Relaxed structures from a DFT study of the aqueous equilibrium [Ti(OH)4(H2O)2] + C5H9NO2 ⇌ [Ti(C5H8NO2)(OH)3(H2O)] + 2 H2O; ligand, in any protonation state: L-prolinate

They can include metastable forms and fragments. Learned potentials proposed many of the starting structures.

A dissolved species (5 C, 13 H, 1 N, 6 O and 1 Ti atoms, singlet), relaxed in B3LYP-D4 in a continuum of water:
26
pbc="F F F"
Ti 0.647 1.318 1.161
O -1.351 1.035 1.157
C -2.008 0.269 0.346
O -3.232 0.122 0.384
C -1.167 -0.45 -0.699
C -1.362 -1.983 -0.718
C 0.036 -2.51 -1.057
C 0.938 -1.547 -0.287
N 0.286 -0.211 -0.452
H -1.439 -0.016 -1.673
H -1.668 -2.337 0.279
H -2.134 -2.285 -1.438
H 0.229 -2.43 -2.14
H 0.186 -3.557 -0.756
H 1.973 -1.498 -0.651
H 0.954 -1.804 0.781
H 0.675 0.226 -1.289
O 0.525 2.907 2.108
O 2.356 1.412 0.479
O 0.903 0.129 2.534
O 0.061 2.58 -0.678
H 1.743 -0.344 2.64
H -0.776 3.064 -0.59
H 0.724 3.248 -0.912
H 2.753 0.941 -0.268
H 0.148 3.72 1.739

A dissolved species (5 C, 13 H, 1 N, 6 O and 1 Ti atoms, singlet), relaxed in B3LYP-D4 in a continuum of water:
26
pbc="F F F"
Ti -0.456 2.475 -0.824
O 2.626 0.633 0.221
C 1.456 0.242 0.136
O 0.599 0.665 -0.72
C 0.969 -0.843 1.102
C 1.321 -2.258 0.619
C 0.22 -2.563 -0.405
C -1.041 -1.914 0.183
N -0.535 -0.866 1.155
H 1.356 -0.62 2.104
H 2.335 -2.307 0.202
H 1.266 -2.95 1.475
H 0.465 -2.109 -1.376
H 0.079 -3.641 -0.562
H -1.669 -1.417 -0.564
H -1.652 -2.623 0.754
H -0.948 0.085 0.955
O -0.776 1.986 -2.593
O -1.436 4.032 -0.877
O -1.488 1.636 0.524
O 1.125 3.293 -0.322
H -0.824 -1.113 2.108
H -0.328 1.189 -2.916
H -2.379 4.125 -1.082
H -2.214 2.119 0.946
H 1.927 2.746 -0.244

A dissolved species (5 C, 11 H, 1 N, 5 O and 1 Ti atoms, singlet), relaxed in B3LYP-D4 in a continuum of water:
23
pbc="F F F"
Ti -0.34 0.932 1.847
O -0.932 1.836 0.177
C -0.454 1.61 -1.016
O -0.749 2.286 -1.998
C 0.535 0.454 -1.103
C 0.251 -0.528 -2.273
C 0.213 -1.911 -1.603
C -0.258 -1.59 -0.186
N 0.463 -0.332 0.158
H 1.533 0.909 -1.183
H -0.721 -0.293 -2.731
H 1.018 -0.453 -3.056
H -0.455 -2.616 -2.119
H 1.22 -2.356 -1.567
H -0.033 -2.363 0.56
H -1.34 -1.388 -0.167
H 1.414 -0.581 0.439
O 1.404 1.171 2.318
O -1.234 2.225 2.782
O -1.081 -0.556 2.592
H 1.672 1.848 2.96
H -1.47 3.119 2.49
H -0.655 -1.423 2.678

A dissolved species (5 C, 15 H, 1 N, 7 O and 1 Ti atoms, singlet), relaxed in B3LYP-D4 in a continuum of water:
29
pbc="F F F"
Ti -0.09 2.743 -1.294
O -0.591 1.219 0.115
C -0.927 0 0.117
O -1.292 -0.665 -0.879
C -0.871 -0.688 1.485
C 0.55 -0.771 2.074
C 1.075 -2.117 1.563
C -0.142 -3.027 1.692
N -1.3 -2.127 1.32
H -1.577 -0.178 2.152
H 0.489 -0.772 3.172
H 1.161 0.087 1.763
H 1.387 -2.039 0.509
H 1.924 -2.497 2.148
H -0.147 -3.901 1.03
H -0.301 -3.346 2.729
H -1.555 -2.244 0.323
O -1.265 1.351 -2.587
O 0.626 3.371 -2.952
O -1.327 3.803 -0.946
O 1.268 3.356 -0.094
O 1.626 0.927 -1.753
H 2.075 1.118 -2.592
H -2.138 -2.341 1.874
H 1.212 0.061 -1.893
H 2.106 2.874 -0.167
H -1.338 0.472 -2.126
H -0.833 1.185 -3.439
H 0.197 4.144 -3.346

A dissolved species with 12 outer waters (5 C, 37 H, 1 N, 18 O and 1 Ti atoms, singlet), relaxed in B3LYP-D4 in a continuum of water:
62
pbc="F F F"
Ti 0.492 -0.566 0.162
O -1.453 -1.194 0.019
C -1.849 -2.187 -0.704
O -3.001 -2.641 -0.665
C -0.812 -2.801 -1.625
C -0.538 -4.291 -1.34
C 0.891 -4.464 -1.86
C 1.569 -3.171 -1.403
N 0.505 -2.118 -1.487
H -1.185 -2.683 -2.655
H -0.578 -4.479 -0.256
H -1.274 -4.94 -1.832
H 0.889 -4.529 -2.96
H 1.389 -5.359 -1.462
H 2.427 -2.875 -2.019
H 1.905 -3.259 -0.361
H 0.666 -1.556 -2.323
O 0.073 0.872 1.279
O 2.204 -0.211 -0.352
O 0.763 -1.828 1.492
O -0.185 0.622 -1.541
H 1.646 -2.159 1.712
H -1.006 1.161 -1.416
H 0.462 1.206 -2.011
H 2.605 -0.248 -1.26
H -0.088 1.784 0.926
O -0.397 3.434 0.449
H 0.43 3.68 -0.026
H -1.076 3.208 -0.222
O -3.379 0.622 0.903
H -2.758 -0.085 0.618
H -2.981 0.944 1.747
O -1.411 4.057 2.924
H -0.706 4.382 3.504
H -0.985 3.937 2.042
O -1.355 -2.956 2.961
H -0.66 -2.538 2.409
H -2.212 -2.664 2.582
O 1.599 2.217 -2.827
H 1.271 2.713 -3.592
H 1.824 2.889 -2.132
O 3.374 2.008 0.827
H 3.01 1.196 0.4
H 2.956 1.998 1.718
O -2.353 2.199 -1.05
H -2.847 1.696 -0.348
H -3 2.432 -1.732
O 1.884 1.646 3.173
H 1.181 1.316 2.56
H 1.503 2.437 3.583
O -1.911 1.307 3.163
H -1.792 2.284 3.196
H -1.156 1.014 2.602
O 3.11 -0.064 -2.886
H 4.058 0.112 -2.98
H 2.669 0.812 -2.998
O -3.93 -2.263 1.929
H -3.699 -2.398 0.98
H -4.033 -1.299 1.995
O 2.081 3.799 -0.694
H 2.619 3.203 -0.097
H 2.556 4.642 -0.74

A dissolved species with 12 outer waters (5 C, 37 H, 1 N, 18 O and 1 Ti atoms, singlet), relaxed in B3LYP-D4 in a continuum of water:
62
pbc="F F F"
Ti 0.203 -0.438 0.775
O -1.665 -1.157 0.608
C -2.044 -2.132 -0.144
O -3.221 -2.515 -0.212
C -0.952 -2.779 -0.981
C -0.897 -4.323 -0.874
C 0.606 -4.626 -0.827
C 1.157 -3.436 -0.043
N 0.382 -2.269 -0.55
H -1.135 -2.466 -2.02
H -1.381 -4.655 0.058
H -1.415 -4.807 -1.712
H 1.032 -4.639 -1.844
H 0.833 -5.59 -0.347
H 2.23 -3.252 -0.181
H 0.958 -3.554 1.031
H 0.862 -1.904 -1.374
O -0.351 1.215 1.464
O 2.008 -0.158 0.405
O 0.464 -1.34 2.361
O -0.199 0.37 -1.218
H 1.322 -1.228 2.819
H -1.078 0.821 -1.3
H 0.47 1.018 -1.566
H 2.578 -0.169 1.207
H -0.107 2.022 0.94
O -1.674 4.332 -1.316
H -2.049 3.427 -1.445
H -1.414 4.627 -2.202
O 0.964 3.228 -4.507
H 1.698 3.591 -5.027
H 0.536 2.593 -5.103
O 3.462 0.057 -1.84
H 3.25 -0.685 -2.427
H 2.947 -0.117 -1.007
O 0.522 3.417 0.068
H -0.244 3.847 -0.385
H 1.031 2.998 -0.663
O 2.98 -0.224 3.014
H 2.533 0.618 3.294
H 3.821 -0.266 3.492
O -1.094 -3.498 3.066
H -1.321 -3.923 2.226
H -0.527 -2.734 2.805
O 2.053 4.276 2.167
H 1.526 4.047 1.362
H 2.969 4.344 1.858
O -4.648 -0.767 1.433
H -5.532 -0.636 1.057
H -4.205 -1.414 0.833
O -3.126 1.58 1.271
H -3.624 0.736 1.382
H -2.185 1.372 1.472
O 1.662 2.12 -2.087
H 2.403 1.474 -2.162
H 1.479 2.479 -2.987
O 1.404 1.924 3.526
H 1.723 2.766 3.126
H 0.716 1.621 2.889
O -2.55 1.724 -1.345
H -2.88 1.664 -0.404
H -3.269 1.399 -1.907
